Relaxed crystal structures

Cs6InO3 (C2/m), relaxed in r2SCAN+rVV10:
{"group": "I2/m", "cell": {"a": 13.977, "b": 18.54, "c": 8.542, "beta": 98.93}, "sites": [["In", "4i", 0.1011, 0, 0.9534], ["O", "4i", 0.2332, 0, 0.0915], ["O", "4i", 0.1082, 0, 0.7155], ["O", "4g", 0, 0.0799, 0], ["Cs", "4i", 0.1043, 0, 0.3764], ["Cs", "4i", 0.3154, 0, 0.7834], ["Cs", "8j", 0.3325, 0.1208, 0.219], ["Cs", "8j", 0.0786, 0.1733, 0.7814]]}

K6InO3 (C2/m), relaxed in r2SCAN+rVV10:
{"group": "I2/m", "cell": {"a": 10.027, "b": 18.26, "c": 8.007, "beta": 100.28}, "sites": [["In", "4i", 0.1397, 0, 0.9571], ["O", "4i", 0.3202, 0, 0.1215], ["O", "4i", 0.1405, 0, 0.7032], ["O", "4g", 0, 0.0831, 0], ["K", "4i", 0.1327, 0, 0.3854], ["K", "4i", 0.4107, 0, 0.7863], ["K", "8j", 0.3361, 0.1391, 0.2124], ["K", "8j", 0.0956, 0.16, 0.7634]]}

K6InP2 (I4/mcm), relaxed in r2SCAN+rVV10:
{"group": "I4/mcm", "cell": {"a": 16.568, "c": 6.803}, "sites": [["In", "4b", 0, 0.5, 0.25], ["P", "8h", 0.0848, 0.5848, 0], ["K", "8h", 0.6218, 0.1218, 0], ["K", "16k", 0.0893, 0.7772, 0]]}

Ba2PbInO6 (C2/m), relaxed in r2SCAN+rVV10:
{"group": "I2/m", "cell": {"a": 6.054, "b": 5.946, "c": 8.437, "beta": 90.03}, "sites": [["Ba", "4i", 0.5009, 0, 0.2503], ["In", "2a", 0, 0, 0], ["Pb", "2c", 0.5, 0.5, 0], ["O", "4i", 0.0502, 0, 0.2493], ["O", "8j", 0.2497, 0.2491, 0.9736]]}

Cu3InS4 (I-42m), relaxed in r2SCAN+rVV10:
{"group": "I-42m", "cell": {"a": 5.329, "c": 10.649}, "sites": [["In", "2a", 0, 0, 0], ["Cu", "2b", 0, 0, 0.5], ["Cu", "4d", 0, 0.5, 0.25], ["S", "8i", 0.2683, 0.2683, 0.1334]]}

Cu11CoIn4S16 (P-4m2), relaxed in r2SCAN+rVV10:
{"group": "P-4m2", "cell": {"a": 7.539, "c": 10.664}, "sites": [["Co", "1a", 0, 0, 0], ["Cu", "1b", 0.5, 0.5, 0], ["In", "2g", 0, 0.5, 0.002], ["In", "1d", 0, 0, 0.5], ["In", "1c", 0.5, 0.5, 0.5], ["Cu", "2g", 0, 0.5, 0.4998], ["Cu", "8l", 0.2498, 0.2513, 0.2504], ["S", "4j", 0.2315, 0, 0.1321], ["S", "4k", 0.2689, 0.5, 0.1336], ["S", "4j", 0.268, 0, 0.6329], ["S", "4k", 0.2317, 0.5, 0.6334]]}

LiCu2InS4 (I-4), relaxed in r2SCAN+rVV10:
{"group": "I-4", "cell": {"a": 5.411, "c": 10.686}, "sites": [["In", "2a", 0, 0, 0], ["Cu", "2b", 0, 0, 0.5], ["Li", "2c", 0, 0.5, 0.25], ["Cu", "2d", 0, 0.5, 0.75], ["S", "8g", 0.2783, 0.2576, 0.1293]]}

Cu15In4CrS20 (I-4), relaxed in r2SCAN+rVV10:
{"group": "I-4", "cell": {"a": 11.853, "c": 10.592}, "sites": [["Cr", "2a", 0, 0, 0], ["In", "8g", 0.4041, 0.8003, 0.0007], ["Cu", "2b", 0, 0, 0.5], ["Cu", "8g", 0.3983, 0.7958, 0.4981], ["Cu", "2c", 0, 0.5, 0.25], ["Cu", "2d", 0, 0.5, 0.75], ["Cu", "8g", 0.4004, 0.3033, 0.2546], ["Cu", "8g", 0.3997, 0.3022, 0.7445], ["S", "8g", 0.1456, 0.0484, 0.1203], ["S", "8g", 0.5651, 0.8518, 0.1374], ["S", "8g", 0.2431, 0.7444, 0.1342], ["S", "8g", 0.4549, 0.6387, 0.8655], ["S", "8g", 0.347, 0.9622, 0.8689]]}

In2TaW3O12 (Pn-3m), relaxed in r2SCAN+rVV10:
{"group": "Pn-3m", "origin": 1, "cell": {"a": 7.784}, "sites": [["Ta", "2a", 0, 0, 0], ["In", "4b", 0.25, 0.25, 0.25], ["W", "6d", 0, 0.5, 0.5], ["O", "12f", 0.25, 0, 0.5], ["O", "12g", 0.2546, 0, 0]]}

Cu11CoIn4S16 (P-4), relaxed in r2SCAN+rVV10:
{"group": "P-4", "cell": {"a": 7.545, "c": 10.644}, "sites": [["Co", "1a", 0, 0, 0], ["Cu", "1c", 0.5, 0.5, 0], ["Cu", "2g", 0, 0.5, 0.0019], ["Cu", "1b", 0, 0, 0.5], ["Cu", "1d", 0.5, 0.5, 0.5], ["Cu", "2g", 0, 0.5, 0.5004], ["In", "4h", 0.2507, 0.253, 0.2515], ["Cu", "4h", 0.2487, 0.7504, 0.2498], ["S", "4h", 0.9847, 0.7513, 0.8836], ["S", "4h", 0.519, 0.7492, 0.8833], ["S", "4h", 0.018, 0.7499, 0.384], ["S", "4h", 0.4809, 0.75, 0.383]]}
